Relaxed structures: Sb3V on amorphous SiO2

The learned potential PET-MAD made the oxide and the electrode by melting and quenching. DFT then relaxed the atoms toward forces of 0.1 eV/Å.

A periodic stack of oxide and electrode (O68Sb36Si34V12), relaxed in r2SCAN:
150
Lattice="10.5 0 0 0 10.5 0 0 0 26.4357" pbc="T T T"
Si 4.959 0.939 0.111
O 1.349 3.05 0.063
Si 1.822 7.157 0.2
O 1.342 5.61 0.332
O 6.097 7.55 0.26
O 3.542 1.645 0.378
Si 4.625 8.289 0.417
O 8.577 8.683 0.43
O 7.871 3.025 0.633
Si 2.343 2.404 1.14
Si 7.481 7.743 1.131
O 6.028 1.228 1.281
O 1.434 8.118 1.447
O 8.282 6.404 1.65
Si 7.39 1.935 1.806
O 1.391 1.394 1.957
O 4.274 8.418 1.98
O 8.49 0.775 2.168
O 2.993 3.471 2.184
O 6.947 8.469 2.461
O 10.096 9.189 2.946
Si 5.44 8.579 3.048
Si 1.172 8.685 2.968
O 7.012 2.616 3.241
Si 8.593 6.017 3.194
Si 9.171 10.463 3.434
Si 1.328 1.04 3.537
O 1.949 10.014 3.548
O 9.782 4.931 3.645
O 5.425 10.025 3.741
Si 3.13 3.442 3.807
O 7.216 5.528 3.901
O 1.763 7.458 3.874
O 5.201 7.349 4.034
O 10.294 0.974 4.079
O 2.122 2.239 4.314
O 4.613 3.004 4.255
O 9.246 7.123 4.262
O 2.825 4.946 4.357
O 8.013 10.056 4.528
Si 6.138 2.621 4.623
Si 2.32 6.38 4.96
Si 6.443 10.17 5.007
Si 9.936 5.838 5.069
O 6.243 1.213 5.454
Si 7.199 5.237 5.517
Si 5.162 7.424 5.638
O 6.697 3.716 5.676
O 0.901 5.976 5.731
O 3.548 7.036 5.875
O 5.88 8.914 5.971
O 8.741 5.365 6.094
O 6.15 6.273 6.219
Sb 3.449 0.752 7.212
Sb 1.484 9.241 7.667
Sb 2.6 2.888 8.947
Sb 5.494 10.246 9.041
Sb 3.705 8.014 9.172
Sb 10.053 0.118 9.252
Sb 8.845 3.7 9.51
Sb 0.08 5.88 9.559
Sb 6.203 5.174 9.695
Sb 5.059 2.375 10.307
Sb 9.004 8.123 10.581
Sb 1.16 1.618 11.075
V 8.154 5.621 11.581
Sb 2.41 8.359 11.621
V 10.38 4.234 11.853
Sb 2.616 4.885 11.925
Sb 5.861 7.146 12.062
V 0.379 6.655 12.337
V 5.397 4.435 12.403
Sb 7.89 3.177 12.742
Sb 7.476 10.281 12.725
Sb 4.086 1.95 13.042
Sb 10.361 9.449 13.216
V 8.381 7.606 13.253
V 3.725 6.684 13.658
V 9.496 5.362 13.831
Sb 3.832 9.462 14.06
V 6.443 5.406 14.193
Sb 1.088 3.529 14.33
V 6.328 8.41 14.475
V 3.794 4.475 14.575
V 5.895 2.976 14.679
Sb 1.264 6.388 14.988
V 8.299 9.562 15.148
Sb 8.265 3.615 15.625
Sb 0.237 0.444 15.784
Sb 6.112 0.443 15.926
Sb 8.171 6.954 15.856
Sb 4.613 6.869 16.158
Sb 3.28 0.222 16.784
Sb 2.748 3.103 16.91
Sb 5.432 4.173 17.027
Sb 10.056 8.601 17.427
Sb 8.556 0.493 17.684
Sb 10.171 3.928 18.447
Sb 8.078 5.314 19.818
O 2.842 9.375 20.322
O 2.872 1.736 20.476
O 4.157 4.239 20.492
Sb 0.287 5.751 20.525
O 7.379 0.098 20.612
O 4.513 6.987 20.633
O 9.487 8.833 20.793
O 5.341 1.945 21.026
Si 2.491 0.292 21.115
Sb 9.544 3.286 21.137
Si 4.037 8.506 21.056
O 5.144 9.714 21.094
Si 3.936 2.767 21.184
O 0.884 0.263 21.282
Si 6.029 0.552 21.417
Si 4.448 5.543 21.454
Si 8.141 9.47 21.498
Si 10.417 9.645 21.9
O 7.084 8.409 22.134
O 5.752 5.083 22.385
O 3.187 5.605 22.49
O 3.267 0.285 22.575
O 3.499 8.235 22.566
O 9.078 10.27 22.618
O 3.419 3.056 22.715
O 6.593 0.788 22.931
O 0.717 8.718 22.939
Si 3.66 9.514 23.539
Si 3.131 4.412 23.6
Si 6.491 8.286 23.664
Si 5.838 5.284 24.044
O 5.245 9.344 23.963
O 5.83 6.894 24.063
Si 6.968 1.283 24.424
O 7.974 2.551 24.418
O 1.715 4.453 24.38
O 7.882 8.418 24.468
Si 0.983 8.953 24.523
O 4.428 4.65 24.59
O 2.49 9.582 24.674
O 7.08 4.795 25.003
O 10.226 9.786 25.129
O 5.551 1.566 25.166
O 0.997 7.559 25.3
O 7.753 0.254 25.4
Si 8.668 9.439 25.442
Si 8.185 3.686 25.571
O 9.72 4.292 25.558
Si 0.856 4.392 25.78
O 3.417 7.374 26.271
O 4.726 9.84 26.398

A periodic stack of oxide and electrode (O68Sb36Si34V12), relaxed in r2SCAN:
150
Lattice="10.5 0 0 0 10.5 0 0 0 27.2257" pbc="T T T"
O 1.599 6.186 0.09
O 3.755 0.254 0.233
O 2.841 3.877 0.722
O 5.417 8.815 1.009
Si 6.818 8.034 1.124
O 10.19 7.823 1.182
Si 0.677 6.559 1.381
O 7.972 9.113 1.44
Si 4.39 9.969 1.466
O 10.344 5.182 1.615
O 1.833 1.623 1.97
O 10.192 10.369 2.02
Si 2.589 3.077 2.133
Si 9.435 8.941 2.101
O 3.134 9.172 2.118
O 6.688 6.896 2.307
O 5.149 0.591 2.362
O 10.038 2.581 2.501
O 1.593 7.032 2.65
Si 0.399 1.187 2.652
Si 0.021 4.106 2.821
O 3.962 2.827 2.943
O 4.131 6.834 2.99
O 1.629 3.988 3.077
Si 2.889 7.887 3.068
Si 5.613 7.232 3.469
Si 4.735 1.556 3.587
O 9.189 8.382 3.614
O 5.731 8.875 3.763
O 9.791 4.846 4.024
O 0.684 0.703 4.188
O 5.974 2.187 4.439
O 3.824 0.655 4.575
O 2.81 8.54 4.551
O 8.701 2.217 4.735
O 7.414 4.459 5.11
O 5.877 6.922 5.068
Si 7.234 2.817 5.193
Si 8.995 8.263 5.226
Si 8.941 5.062 5.366
Si 6.003 8.563 5.365
Si 3.383 9.822 5.385
Si 0.553 0.107 5.692
O 9.019 6.675 5.676
O 7.545 8.872 5.759
O 10.156 9.24 5.827
O 4.764 9.284 6.161
O 2.071 10.294 6.236
Si 9.215 2.426 6.323
O 9.638 4.025 6.462
O 10.35 1.303 6.573
O 7.589 2.38 6.78
Sb 0.908 10.113 9.341
Sb 9.674 2.103 9.63
Sb 3.502 7.287 9.577
Sb 0.992 5.926 9.7
Sb 6.896 0.759 9.877
Sb 2.521 2.984 10.078
Sb 9.304 8.441 10.294
Sb 5.591 3.259 10.415
Sb 8.466 4.945 10.686
Sb 3.509 0.15 11.135
V 1.641 8.374 11.257
V 0.33 3.676 11.495
V 1.069 1.104 11.712
Sb 4.473 5.719 11.743
V 8.021 2.451 11.929
V 10.371 6.737 12.115
Sb 7.846 10.245 12.298
V 3.645 3.341 12.687
Sb 7.452 6.906 12.742
V 6.6 4.295 12.8
Sb 1.591 5.1 13.323
Sb 3.697 8.166 13.256
V 9.231 4.672 13.403
Sb 0.776 9.296 13.529
Sb 10.068 2.099 13.573
Sb 6.017 1.962 13.89
Sb 2.795 1.231 14.042
Sb 9.516 6.985 14.761
Sb 4.718 4.754 14.871
Sb 5.534 9.487 14.946
V 7.428 5.11 15.02
V 8.16 2.815 15.275
Sb 8.738 0.028 15.724
Sb 2.528 6.916 15.728
V 2.756 9.636 15.869
Sb 10.196 4.326 16.089
V 0.334 8.777 16.204
Sb 6.599 7.251 16.546
Sb 0.896 1.007 16.899
Sb 4.486 3.559 17.541
Sb 7.54 4.242 17.665
Sb 4.225 0.484 17.811
Sb 7.318 1.322 17.915
Sb 0.08 6.63 18.041
Sb 4.266 7.821 18.146
Sb 8.479 8.692 18.196
Sb 1.594 9.404 18.563
Sb 2.861 5.292 18.926
O 0.327 3.215 20.115
O 2.617 2.114 20.928
O 6.229 5.636 21.039
O 5.097 0.912 21.13
Si 1.023 2.151 21.195
O 0.437 0.64 21.302
O 8.718 4.269 21.34
O 0.17 8.36 21.339
Si 10.332 4.178 21.385
Si 4.055 2.106 21.64
O 4.761 3.537 21.653
O 0.385 5.688 21.683
Si 7.666 5.405 21.832
O 8.521 6.777 21.913
Si 10.119 7.046 22.145
Si 0.324 9.777 22.174
Si 5.418 4.866 22.277
O 0.56 3.138 22.443
Si 5.015 0.23 22.629
O 4.277 9.289 22.704
O 3.952 1.419 23.133
O 6.846 4.759 23.125
O 1.652 9.625 23.09
O 9.447 9.78 23.064
O 4.286 5.565 23.168
O 6.384 0.29 23.479
O 10.265 7.431 23.743
Si 3.019 9.072 23.744
O 2.907 7.514 24.157
Si 9.316 8.666 24.271
O 7.87 7.969 24.475
O 0.057 1.575 24.555
Si 3.974 6.354 24.553
O 5.36 7.064 25.017
Si 6.504 0.454 25.105
O 3.396 9.91 25.057
O 7.977 1.038 25.487
Si 6.628 7.925 25.517
Si 9.58 0.732 25.611
O 5.223 1.322 25.608
O 3.352 5.319 25.65
O 9.736 9.589 25.557
O 6.276 9.488 25.746
O 2.507 1.761 25.77
Si 0.961 2.228 25.799
Si 3.725 0.721 25.938
O 1.091 3.843 26.007
Si 2.228 4.798 26.726
O 10.416 1.446 26.863
O 7.099 7.304 26.936

A periodic stack of oxide and electrode (O68Sb36Si34V12), relaxed in r2SCAN:
150
Lattice="10.5 0 0 0 10.5 0 0 0 27.7488" pbc="T T T"
Si 2.953 4.949 0.175
Si 1.509 9.149 0.391
O 0.585 1.701 0.525
Si 0.271 6.231 0.616
O 1.422 5.085 0.726
O 0.955 7.682 0.711
O 6.608 8.033 1.038
Si 3.974 2.465 1.347
O 3.837 4.099 1.261
O 9.601 6.226 1.718
O 1.511 10.07 1.722
Si 1.228 1.163 1.932
O 2.64 1.935 2.104
O 5.263 1.87 2.118
O 7.174 10.436 2.342
Si 6.862 8.815 2.41
O 5.341 8.75 3.023
Si 6.344 1.15 3.089
O 8.124 8.011 3.122
O 0.201 1.392 3.169
Si 9.238 6.799 3.178
O 7.2 2.349 3.763
O 0.183 7.156 3.886
O 8.691 5.519 3.996
Si 4.628 9.626 4.185
O 3.141 10.338 4.176
O 5.641 0.386 4.356
Si 10.413 1.847 4.717
O 10.453 3.486 4.707
O 4.595 4.451 5.033
O 2.209 5.538 5.113
Si 9.425 4.675 5.174
Si 0.958 6.595 5.217
Si 7.578 2.527 5.349
O 4.476 8.507 5.331
O 8.926 1.516 5.388
O 1.122 1.113 5.546
Si 2.66 0.568 5.591
O 3.628 1.854 5.794
O 8.179 3.94 5.881
O 1.629 7.923 5.852
Si 3.555 5.318 6.033
O 10.298 5.761 6.028
Si 4.607 3.121 6.059
O 6.137 2.51 6.165
Si 3.169 8.271 6.273
O 2.898 9.869 6.718
O 3.71 6.771 6.81
O 3.743 4.084 7.15
Sb 6.992 0.094 9.229
Sb 0.985 3.415 9.276
Sb 4.553 1.577 9.391
Sb 8.758 4.152 9.435
Sb 1.944 6.154 9.528
Sb 5.502 4.8 10.042
Sb 2.661 9.823 9.959
Sb 9.881 7.575 10.443
V 7.039 2.39 10.614
Sb 9.628 0.739 10.66
V 5.081 10.009 11.21
V 8.043 5.593 11.602
Sb 7.064 8.211 11.617
V 3.224 5.148 11.724
Sb 2.072 2.59 11.862
V 4.881 2.656 11.911
Sb 3.802 7.759 11.932
V 9.773 3.15 11.979
V 7.421 0.617 12.227
Sb 0.401 5.553 12.436
V 2.749 0.097 12.486
V 5.58 4.941 12.651
Sb 0.853 8.95 13.003
V 0.25 1.156 13.136
Sb 7.281 3.019 13.249
V 9.145 7.551 13.324
Sb 5.156 0.466 13.706
V 8.636 5.217 13.879
Sb 6.559 6.871 14.148
Sb 3.604 4.224 14.192
Sb 8.895 10.147 14.423
Sb 2.408 1.027 15.037
Sb 10.306 3.1 15.053
Sb 9.762 6.721 15.791
Sb 2.074 7.255 16.296
Sb 7.797 2.669 16.747
Sb 5.553 9.546 16.687
Sb 5.446 6.619 17.086
Sb 4.44 2.784 17.268
Sb 8.402 10.32 17.331
Sb 1.472 10.028 17.436
Sb 1.394 3.024 17.612
Sb 8.203 6.887 18.15
Sb 1.615 5.797 18.623
Sb 4.045 0.169 18.724
Sb 8.303 4.117 19.111
Sb 4.305 6.367 19.688
Sb 5.41 3.742 19.83
O 8.093 0.963 20.573
O 0.016 2.141 20.937
O 0.087 9.979 21.079
Si 9.636 0.801 21.235
O 0.601 7.265 21.387
O 1.215 4.523 21.657
Si 7.408 0.862 22.107
Si 0.398 3.171 22.124
Si 0.338 8.718 22.109
O 6.447 10.044 22.091
Si 1.181 6.033 22.308
O 8.947 0.815 22.726
O 2.651 6.507 22.826
O 9.575 3.725 22.916
O 9.427 8.614 22.885
O 6.595 1.941 23.041
O 4.372 8.508 23.122
O 1.665 8.915 23.072
O 1.21 2.263 23.213
Si 5.737 9.332 23.39
O 0.192 5.971 23.592
Si 2.908 7.944 23.571
O 6.948 8.38 23.95
Si 9.934 4.671 24.195
Si 8.538 8.707 24.216
O 5.336 0.069 24.377
Si 5.937 1.586 24.506
Si 1.059 2.38 24.83
O 8.61 10.145 24.926
O 4.851 2.667 25.011
O 8.621 5.12 25.01
O 0.535 3.895 25.106
O 2.875 7.71 25.181
O 9.198 7.687 25.253
O 2.452 1.926 25.475
O 10.496 1.449 25.586
O 7.01 1.526 25.715
Si 8.766 6.368 26.044
Si 3.693 2.683 26.148
Si 7.847 0.244 26.213
O 5.144 7.91 26.434
O 3.166 4.168 26.511
Si 3.575 7.749 26.65
O 7.389 6.722 26.775
O 7.006 9.521 26.796
O 10.003 5.98 26.982
O 0.555 9.861 27.049
Si 10.406 0.843 27.075
Si 6.547 8.042 27.191
O 8.831 0.737 27.384
O 4.096 1.953 27.544
O 2.987 8.995 27.501
O 3.425 6.444 27.591

A periodic stack of oxide and electrode (O68Sb36Si34V12), relaxed in r2SCAN:
150
Lattice="10.5 0 0 0 10.5 0 0 0 26.7093" pbc="T T T"
O 6.75 4.825 0.238
Si 8.019 3.823 0.286
Si 5.208 5.233 0.533
O 0.79 2.629 0.734
O 9.395 4.558 0.712
O 3.348 1.853 0.793
O 9.294 9.342 1.117
O 1.398 5.143 1.31
O 5.053 6.627 1.35
Si 4.048 7.893 1.348
O 7.814 2.627 1.362
Si 0.243 4.005 1.41
O 4.593 4.086 1.481
Si 4.21 2.596 1.93
O 2.608 7.435 1.925
O 5.55 1.721 2.134
O 10.45 7.19 2.052
Si 1.38 6.457 2.27
O 4.675 9.072 2.251
Si 9.783 8.596 2.468
Si 7.025 2.114 2.679
O 10.435 3.819 3
O 3.258 2.736 3.227
O 0.44 9.331 3.332
O 7.883 0.936 3.437
O 8.459 8.507 3.388
O 6.793 3.263 3.816
O 1.384 5.899 3.804
O 7.697 5.988 3.776
Si 4.938 9.238 3.822
O 1.117 1.212 3.901
O 5.364 0.242 4.26
Si 0.537 4.597 4.303
Si 7.516 7.553 4.266
O 6.02 8.134 4.297
Si 2.259 2.259 4.388
O 3.521 9.114 4.6
Si 0.597 10.334 4.587
Si 8.303 0.758 5.026
O 1.546 3.561 5.039
O 9.816 5.051 5.268
Si 8.301 5.613 5.281
O 9.659 10.483 5.263
O 3.126 1.385 5.429
Si 7.027 3.123 5.424
O 8.399 2.266 5.622
Si 3.149 10.266 5.708
Si 5.672 0.604 5.838
O 8.122 7.178 5.771
O 1.565 9.912 5.847
O 7.179 10.496 5.94
O 5.809 2.222 6.048
O 7.296 4.585 6.04
O 4.499 10.313 6.676
Sb 1.318 3.052 8.519
Sb 4.652 5.042 9.14
Sb 1.807 5.852 9.225
Sb 7.717 9.563 9.17
Sb 3.969 2.162 9.409
Sb 4.938 8.027 9.456
Sb 7.255 2.236 9.576
Sb 10.064 1.292 9.802
Sb 7.809 6.222 10.017
Sb 2.58 9.644 10.07
V 5.482 0.113 10.241
V 6.839 8.469 11.507
V 5.447 6.165 11.614
V 3.77 0.976 11.941
Sb 10.118 4.97 11.856
Sb 2.559 6.7 11.95
Sb 7.288 3.907 12.053
V 4.383 8.864 12.143
Sb 9.559 8.847 12.209
Sb 1.112 1.29 12.298
Sb 4.232 3.787 12.518
Sb 6.311 0.378 12.681
V 1.846 9.195 12.746
V 8.109 6.539 12.833
V 10.337 6.865 13.875
Sb 5.774 7.535 13.932
V 6.242 4.975 14.305
V 8.676 4.341 14.42
V 0.305 9.951 14.405
Sb 3.284 0.245 14.496
Sb 1.045 4.407 14.518
Sb 9.694 1.818 14.566
Sb 2.084 7.854 15.201
Sb 8.668 8.781 15.21
Sb 6.728 2.328 15.386
Sb 4.161 3.609 15.479
V 7.771 6.345 15.486
Sb 1.266 1.38 16.599
Sb 10.309 5.892 16.574
Sb 4.818 9.334 16.611
Sb 5.63 5.651 17.061
Sb 0.421 9.283 17.229
Sb 7.98 4.011 17.331
Sb 7.32 10.459 17.835
Sb 7.629 7.661 18.364
Sb 3.433 9.743 19.08
O 5.373 3.749 19.84
Sb 5.222 7.767 20.129
Sb 5.887 0.001 20.383
O 3.023 2.086 20.764
O 0.239 3.079 20.835
O 7.903 2.988 20.854
Si 4.134 3.339 20.881
O 2.831 4.383 21.01
Si 6.49 3.797 21.098
O 9.494 0.837 21.267
Si 1.81 3.1 21.329
O 0.406 8.924 21.33
Si 9.332 2.45 21.469
O 6.907 5.302 21.557
O 9.108 6.753 21.651
O 5.279 3.236 22.104
Si 10.223 10.206 22.153
Si 10.08 7.864 22.299
Si 7.875 6.147 22.541
O 1.697 2.848 22.921
O 9.249 9.152 22.973
O 9.199 2.716 23.055
O 0.716 0.403 23.226
O 7.236 7.428 23.29
O 0.449 7.091 23.425
O 2.679 5.045 23.722
O 8.411 5.154 23.686
Si 1.704 3.843 24.174
Si 9.145 3.828 24.227
O 3.83 7.307 24.205
O 5.556 9.302 24.342
O 0.177 4.211 24.58
Si 6.881 8.318 24.591
O 1.628 8.988 24.757
Si 0.97 10.458 24.771
Si 3.217 5.986 24.901
Si 0.885 7.558 24.925
Si 4.69 8.22 25.217
O 2.419 3.336 25.516
O 8.319 3.26 25.492
O 7.918 9.125 25.484
O 1.924 0.894 25.622
O 1.858 6.503 25.647
O 6.045 7.349 25.615
O 10.081 10.441 25.588
O 4.273 5.321 25.914
O 10.091 7.779 25.858
Si 9.331 9.168 26.225
Si 2.09 2.173 26.572
O 3.883 8.543 26.572

A periodic stack of oxide and electrode (O68Sb36Si34V12), relaxed in r2SCAN:
150
Lattice="10.5 0 0 0 10.5 0 0 0 27.1579" pbc="T T T"
O 5.847 4.207 0.009
Si 0.866 5.863 0.192
O 1.491 1.576 0.392
Si 0.551 2.917 0.556
O 4.692 7.848 0.615
O 7.516 9.414 0.684
O 1.085 4.401 0.875
O 1.044 9.501 0.888
O 0.402 6.956 1.305
Si 5.764 4.92 1.442
O 7.005 6.035 1.587
O 4.277 5.524 1.672
O 9.973 2.672 1.757
Si 4.092 7.136 1.922
Si 1.124 8.269 1.948
O 6.521 0.633 2.216
O 2.627 7.735 2.24
Si 7.643 9.915 2.183
O 9.136 10.477 2.49
O 6.353 4.107 2.771
Si 7.489 5.315 3
O 9.014 4.8 3.053
Si 9.789 3.386 3.203
O 4.992 7.432 3.203
O 7.364 8.715 3.256
O 0.439 8.825 3.331
Si 5.707 0.878 3.567
Si 10.219 10.252 3.69
O 0.921 0.874 3.863
O 4.36 1.726 3.896
O 0.754 3.495 3.935
Si 6.326 7.711 4.043
O 5.273 9.899 4.07
O 8.911 2.469 4.2
O 7.18 6.323 4.225
O 6.776 1.389 4.659
Si 1.114 2.19 4.848
O 9.335 10.478 5.067
Si 9.116 1.547 5.538
Si 3.913 1.557 5.489
O 2.533 2.34 5.585
O 5.749 8.061 5.566
Si 5.163 9.577 5.671
O 3.78 10.461 5.947
O 0.061 2.045 6.083
Si 6.526 1.373 6.263
O 5.117 2.19 6.438
O 8.014 1.806 6.73
O 6.237 10.325 6.654
Sb 3.278 6.939 7.525
Sb 9.02 8.384 8.493
Sb 8.656 5.59 8.634
Sb 1.262 5.368 8.686
Sb 5.394 5.366 8.733
Sb 0.993 2.468 9.295
Sb 3.651 1.453 9.693
Sb 4.586 7.819 10.028
Sb 6.958 9.579 10.022
Sb 10.1 10.316 10.719
Sb 4.617 3.857 11.116
Sb 1.464 6.733 11.255
V 9.165 7.774 11.305
Sb 8.393 5.027 11.488
Sb 0.983 3.337 12.143
Sb 2.856 10.433 12.09
Sb 6.586 7.106 12.49
V 0.689 8.879 12.62
V 8.012 9.488 12.567
Sb 7.312 1.868 12.719
V 3.558 7.555 12.679
V 2.856 4.998 12.868
V 10.459 5.734 13.247
Sb 9.827 0.769 13.627
V 9.392 3.445 13.686
Sb 5.231 9.723 13.734
Sb 3.565 2.646 14.073
V 1.732 7.324 14.304
Sb 9.283 7.96 14.266
Sb 7.49 5.1 14.621
V 1.482 4.552 14.935
Sb 4.187 5.971 14.893
Sb 1.426 9.858 15.423
V 10.051 5.86 15.633
V 3.692 8.53 15.625
V 4.015 0.574 15.725
Sb 6.406 1.92 15.709
Sb 9.851 3.223 16.32
Sb 2.217 2.574 16.682
Sb 8.194 10.204 16.85
Sb 1.993 6.416 16.939
Sb 6.13 8.194 16.869
Sb 7.718 5.767 17.459
Sb 9.813 7.716 17.763
Sb 3.261 9.818 18.196
Sb 4.749 1.809 18.29
Sb 7.186 0.598 19.396
Sb 5.617 8.74 19.614
O 8.918 4.042 19.938
O 0.858 2.634 20.311
O 0.814 5.357 20.266
Si 10.466 3.975 20.554
O 2.039 0.22 21.273
O 2.057 7.843 21.288
Si 1.144 1.585 21.548
Si 8.334 4.365 21.477
Si 1.499 6.274 21.474
O 8.217 5.975 21.641
O 9.174 8.419 21.611
O 10.156 0.857 21.753
O 6.997 3.642 22.021
O 2.651 5.235 21.995
O 9.809 3.914 22.1
Si 1.938 9.292 22.108
Si 9.634 9.871 22.272
Si 9.236 6.982 22.412
O 0.27 6.47 22.489
O 1.932 2.622 22.632
O 4.446 3.408 22.883
Si 2.897 3.943 22.983
O 0.526 9.347 22.951
O 8.239 10.185 23.003
Si 6.013 3.125 23.232
O 3.011 9.471 23.303
O 6.355 1.541 23.49
O 8.808 6.915 23.969
Si 7.645 0.732 24.056
O 8.863 1.767 24.39
O 2.655 4.696 24.445
O 6.374 3.895 24.597
O 2.131 7.473 24.625
Si 2.601 9.044 24.817
Si 2.856 6.122 25.223
O 4.433 6.487 25.395
O 7.385 10.384 25.412
Si 8.973 6.576 25.539
O 1.577 10.074 25.579
O 3.967 9.085 25.668
O 6.405 8.064 25.823
Si 9.192 2 25.952
O 7.901 5.437 25.985
Si 7.028 4.077 26.058
O 10.376 5.957 26.075
O 10.365 3.064 26.243
Si 4.873 7.849 26.176
O 8.892 8.077 26.175
Si 7.594 9.036 26.3
O 7.848 2.734 26.523
O 9.806 0.593 26.591
O 2.342 6.12 26.758
Si 0.873 0.164 26.935

A periodic stack of oxide and electrode (O68Sb36Si34V12), relaxed in r2SCAN:
150
Lattice="10.5 0 0 0 10.5 0 0 0 25.3027" pbc="T T T"
Si 6.82 0.048 0.004
Si 6.71 5.324 0.343
O 9.092 3.07 0.512
Si 3.97 6.441 0.496
Si 4.145 0.743 0.944
O 3.094 5.111 0.872
O 5.474 6.125 0.949
O 5.498 10.31 0.92
Si 0.464 7.617 0.957
O 9.348 7.797 1.014
O 8.085 10.484 0.994
O 0.731 6.023 1.054
O 1.035 3.344 1.316
O 3.525 7.76 1.284
O 2.869 10.321 1.287
O 7.91 5.488 1.427
Si 1.671 4.834 1.59
Si 10.045 2.846 1.799
Si 8.52 6.851 2.034
O 4.227 1.905 2.083
O 1.22 8.459 2.14
Si 2.78 8.93 2.09
O 9.894 1.293 2.344
Si 8.396 0.599 2.454
O 7.446 1.881 2.692
O 7.316 7.687 2.706
O 9.565 3.851 2.97
O 9.655 6.571 3.145
O 1.749 4.889 3.21
O 5.717 3.753 3.368
Si 4.533 2.579 3.537
O 3.544 9.259 3.502
O 8.041 10.018 3.633
O 3.538 6.758 3.917
Si 6.834 2.671 3.959
Si 7.407 8.557 4.065
O 3.16 2.973 4.3
O 5.582 1.709 4.509
Si 4.232 8.164 4.499
Si 9.531 3.891 4.586
Si 1.952 4.025 4.57
O 5.845 8.468 4.63
Si 9.778 6.821 4.726
O 8.079 3.158 4.906
O 0.53 3.305 4.99
O 0.834 7.227 5.064
O 8.552 7.88 5.057
Si 2.414 6.736 5.172
O 9.448 5.339 5.319
O 2.349 5.176 5.669
O 3.327 7.941 5.9
Sb 8.011 1.011 7.244
Sb 3.438 0.756 7.588
Sb 5.843 9.643 7.916
Sb 9.841 9.336 8.03
Sb 5.84 3.706 8.225
Sb 0.565 2.956 8.774
Sb 8.312 5.302 8.776
V 3.284 3.144 8.873
Sb 2.919 5.865 9.278
V 6.086 1.359 9.441
V 8.424 2.694 9.445
Sb 2.002 9.632 9.418
Sb 0.052 6.624 10.2
Sb 8.34 10.383 10.199
V 2.637 1.679 10.4
Sb 5.626 6.21 10.418
V 4.25 3.832 10.928
Sb 4.595 10.232 10.879
V 9.396 4.247 11.167
Sb 10.464 1.69 11.311
Sb 6.762 2.823 11.57
Sb 1.651 4.513 11.712
Sb 5.875 8.223 12.71
Sb 7.681 5.579 12.8
Sb 3.619 1.74 12.94
Sb 8.929 8.672 12.851
V 10.378 6.332 13.014
Sb 2.281 8.012 13.029
Sb 4.341 4.947 13.444
Sb 6.322 1.221 14.009
Sb 9.774 3.69 14.02
V 1.87 5.75 14.437
V 4.494 7.231 14.781
V 0.235 8.049 14.878
Sb 1.56 10.261 14.876
Sb 2.114 3.134 15.06
V 6.283 5.862 15.109
Sb 8.637 9.887 15.418
Sb 9.027 6.069 15.549
V 2.366 7.615 15.947
Sb 6.389 3.287 16.012
Sb 4.282 9.8 16.171
Sb 6.668 8.087 16.624
Sb 1.032 5.471 17.115
Sb 3.896 2.738 17.234
Sb 4.22 5.97 17.246
Sb 0.347 8.233 17.73
Sb 3.241 8.54 18.491
O 7.647 10.335 19.537
O 9.518 1.724 19.814
O 1.894 2.034 20.011
O 6.817 7.485 20.014
O 7.061 2.508 20.26
O 4.506 2.77 20.29
Si 8.056 1.227 20.376
Si 7.194 9.013 20.43
Si 0.366 2.09 20.634
O 1.524 5.88 20.555
O 5.979 4.966 20.689
Si 3.155 2.317 21.047
Si 5.867 3.358 20.965
Si 6.616 6.366 21.237
O 0.19 3.608 21.252
O 6.134 9.712 21.507
Si 1.418 4.608 21.636
O 8.342 8.847 21.624
O 0.451 0.93 21.736
Si 1.736 6.926 21.828
O 3.236 7.478 21.799
O 2.683 3.632 21.884
O 8.049 5.917 21.881
O 8.056 0.866 21.993
O 3.511 1.083 22.036
O 0.784 8.188 22.15
O 5.698 7.146 22.338
Si 7.459 9.924 22.51
O 5.708 3.105 22.579
O 1.44 5.681 22.887
Si 4.321 7.752 22.963
Si 0.411 0.736 23.315
O 8.088 3.113 23.385
Si 8.605 6.012 23.405
O 4.146 9.334 23.406
Si 3.403 0.294 23.451
Si 10.485 8.452 23.544
O 9.286 7.423 23.643
O 9.919 9.987 23.648
O 1.832 0.163 23.791
O 0.046 2.191 23.926
Si 6.589 2.893 23.919
O 9.684 4.876 23.901
O 7.125 9.563 24.044
Si 9.422 3.313 24.249
O 3.959 6.808 24.227
O 7.273 6.006 24.307
O 6.582 1.433 24.547
O 3.949 1.214 24.696
O 0.958 8.173 24.821
O 6.225 3.853 25.177
